Relaxed crystal structures

ScFePd6 (Fm-3m), relaxed in r2SCAN:
{"group": "Fm-3m", "cell": {"a": 7.837}, "sites": [["Sc", "4a", 0, 0, 0], ["Fe", "4b", 0.5, 0.5, 0.5], ["Pd", "24d", 0, 0.25, 0.25]]}

FePd2Au (P4/mmm), relaxed in r2SCAN:
{"group": "P4/mmm", "cell": {"a": 2.905, "c": 7.162}, "sites": [["Fe", "1a", 0, 0, 0], ["Pd", "2h", 0.5, 0.5, 0.2219], ["Au", "1b", 0, 0, 0.5]]}
